Relaxed surfaces of TiO2 (I41/amd)

Miller indices refer to the conventional cell with roughly a = 3.8 Å, c = 9.6 Å. A slab's termination, or an adsorbate's site, needn't be the most stable one. Unless it was free, the lattice is the bulk crystal's, which may come from another functional.

A (101) slab (12 O and 6 Ti atoms), relaxed in RPBE:
18
Lattice="3.8235 0 0 -1.9118 5.2617 0 0 0 24.1806" pbc="T T F"
O 1.912 2.301 7.342
O 0 4.452 8.028
Ti 1.912 3.908 8.267
O 0 0.669 8.738
Ti 1.912 1.083 8.73
O 1.912 2.926 9.756
O 1.912 0.665 10.873
Ti 1.912 2.432 11.803
O 0 2.869 11.836
O 1.912 4.381 12.345
Ti 0 4.818 12.377
O 1.912 1.323 13.308
O 0 4.324 14.424
O 0 1.32 15.442
Ti 1.912 0.906 15.451
Ti 0 3.342 15.914
O 1.912 2.798 16.152
O 0 4.949 16.838

A (101) slab with H2O added as an adsorbate (2 H, 37 O and 18 Ti atoms), relaxed in RPBE with the first 27 atoms held:
57
Lattice="-5.7353 5.2617 0 -5.7353 -5.2617 0 0 0 24.1806" pbc="T T F"
O -7.647 -2.961 6.092
O -3.824 -2.961 6.092
O -5.735 2.301 6.092
O -9.559 -0.81 6.778
O -5.735 -0.81 6.778
O -1.912 -0.81 6.778
Ti -7.647 -1.354 7.017
Ti -3.824 -1.354 7.017
Ti -5.735 3.908 7.017
O -5.735 -4.593 7.488
O -7.647 0.669 7.488
O -3.824 0.669 7.488
Ti -9.559 1.083 7.48
Ti -5.735 1.083 7.48
Ti -1.912 1.083 7.48
O -7.647 -2.335 8.506
O -3.824 -2.335 8.506
O -5.735 2.926 8.506
O -9.559 0.665 9.623
O -5.735 0.665 9.623
O -1.912 0.665 9.623
Ti -7.647 -2.83 10.553
Ti -3.824 -2.83 10.553
O -5.735 -2.392 10.586
Ti -5.735 2.432 10.553
O -7.647 2.869 10.586
O -3.824 2.869 10.586
O -7.643 -0.882 11.104
O -3.827 -0.883 11.105
Ti -9.558 -0.451 11.122
Ti -1.913 -0.451 11.123
Ti -5.735 -0.438 11.15
O -5.735 4.384 11.088
O -9.549 1.327 12.055
O -5.735 1.323 12.053
O -1.923 1.328 12.055
O -9.563 -0.925 13.16
O -1.905 -0.923 13.159
O -5.735 -0.928 13.252
O -5.737 -3.892 14.14
Ti -5.735 0.899 14.207
Ti -9.557 0.955 14.157
Ti -1.911 0.955 14.158
O -7.64 1.354 14.178
O -3.832 1.355 14.178
Ti -7.627 3.377 14.656
Ti -3.844 3.376 14.657
Ti -5.735 -1.904 14.798
O -7.673 -2.438 14.911
O -3.798 -2.438 14.906
O -5.736 2.837 14.916
O -9.584 -0.254 15.57
O -1.888 -0.256 15.569
O -5.734 -0.242 15.639
O -5.727 -2.935 17.003
H -4.984 -3.562 17.057
H -6.515 -3.498 17.099

A (101) slab with NH3 added as an adsorbate (3 H, 1 N, 36 O and 18 Ti atoms), relaxed in RPBE with the first 27 atoms held:
58
Lattice="-5.7353 5.2617 0 -5.7353 -5.2617 0 0 0 24.1806" pbc="T T F"
O -7.647 -2.961 6.092
O -3.824 -2.961 6.092
O -5.735 2.301 6.092
O -9.559 -0.81 6.778
O -5.735 -0.81 6.778
O -1.912 -0.81 6.778
Ti -7.647 -1.354 7.017
Ti -3.824 -1.354 7.017
Ti -5.735 3.908 7.017
O -5.735 -4.593 7.488
O -7.647 0.669 7.488
O -3.824 0.669 7.488
Ti -9.559 1.083 7.48
Ti -5.735 1.083 7.48
Ti -1.912 1.083 7.48
O -7.647 -2.335 8.506
O -3.824 -2.335 8.506
O -5.735 2.926 8.506
O -9.559 0.665 9.623
O -5.735 0.665 9.623
O -1.912 0.665 9.623
Ti -7.647 -2.83 10.553
Ti -3.824 -2.83 10.553
O -5.735 -2.392 10.586
Ti -5.735 2.432 10.553
O -7.647 2.869 10.586
O -3.824 2.869 10.586
O -7.65 -0.883 11.105
O -3.824 -0.875 11.081
Ti -5.735 -0.452 11.119
Ti -1.912 -0.451 11.12
O -5.732 4.379 11.106
Ti -9.559 -0.438 11.155
O -9.559 1.328 12.05
O -5.741 1.325 12.058
O -1.905 1.326 12.058
O -5.719 -0.929 13.153
O -1.934 -0.928 13.153
O -9.558 -0.923 13.251
O -5.729 -3.928 14.18
Ti -9.562 0.864 14.205
Ti -5.748 0.937 14.159
Ti -1.902 0.934 14.165
O -7.654 1.331 14.178
O -3.822 1.359 14.177
Ti -5.709 -1.902 14.643
Ti -7.675 3.357 14.64
Ti -3.822 3.318 14.802
O -7.614 -2.448 14.896
O -3.824 -2.44 14.917
O -5.769 2.813 14.884
O -9.56 -0.253 15.645
O -5.723 -0.282 15.57
O -1.919 -0.289 15.569
N -3.866 2.497 17.028
H -4.131 1.511 17.081
H -2.958 2.598 17.484
H -4.544 3.035 17.57

A (101) slab with NH3 added as an adsorbate (3 H, 1 N, 36 O and 18 Ti atoms), relaxed in RPBE with the first 27 atoms held:
58
Lattice="-5.7353 5.2617 0 -5.7353 -5.2617 0 0 0 24.1806" pbc="T T F"
O -7.647 -2.961 6.092
O -3.824 -2.961 6.092
O -5.735 2.301 6.092
O -9.559 -0.81 6.778
O -5.735 -0.81 6.778
O -1.912 -0.81 6.778
Ti -7.647 -1.354 7.017
Ti -3.824 -1.354 7.017
Ti -5.735 3.908 7.017
O -5.735 -4.593 7.488
O -7.647 0.669 7.488
O -3.824 0.669 7.488
Ti -9.559 1.083 7.48
Ti -5.735 1.083 7.48
Ti -1.912 1.083 7.48
O -7.647 -2.335 8.506
O -3.824 -2.335 8.506
O -5.735 2.926 8.506
O -9.559 0.665 9.623
O -5.735 0.665 9.623
O -1.912 0.665 9.623
Ti -7.647 -2.83 10.553
Ti -3.824 -2.83 10.553
O -5.735 -2.392 10.586
Ti -5.735 2.432 10.553
O -7.647 2.869 10.586
O -3.824 2.869 10.586
O -7.647 -0.88 11.092
O -3.823 -0.88 11.093
Ti -9.558 -0.444 11.127
Ti -5.735 -0.444 11.126
Ti -1.912 -0.444 11.128
O -5.735 4.381 11.097
O -9.56 1.324 12.058
O -5.736 1.323 12.057
O -1.912 1.323 12.058
O -9.551 -0.937 13.175
O -5.737 -0.937 13.171
O -1.918 -0.938 13.177
O -5.736 -3.94 14.191
Ti -9.561 0.909 14.201
Ti -5.738 0.909 14.198
Ti -1.915 0.909 14.198
O -7.65 1.322 14.195
O -3.823 1.323 14.191
Ti -5.736 -1.917 14.661
Ti -7.645 3.344 14.667
Ti -3.825 3.343 14.663
O -7.647 -2.461 14.904
O -3.826 -2.461 14.905
O -5.736 2.807 14.876
O -9.566 -0.309 15.59
O -5.736 -0.31 15.583
O -1.914 -0.305 15.589
H -5.186 4.526 18.12
H -1.074 -0.692 18.218
N -5.993 4.017 18.491
H -5.929 4.09 19.509
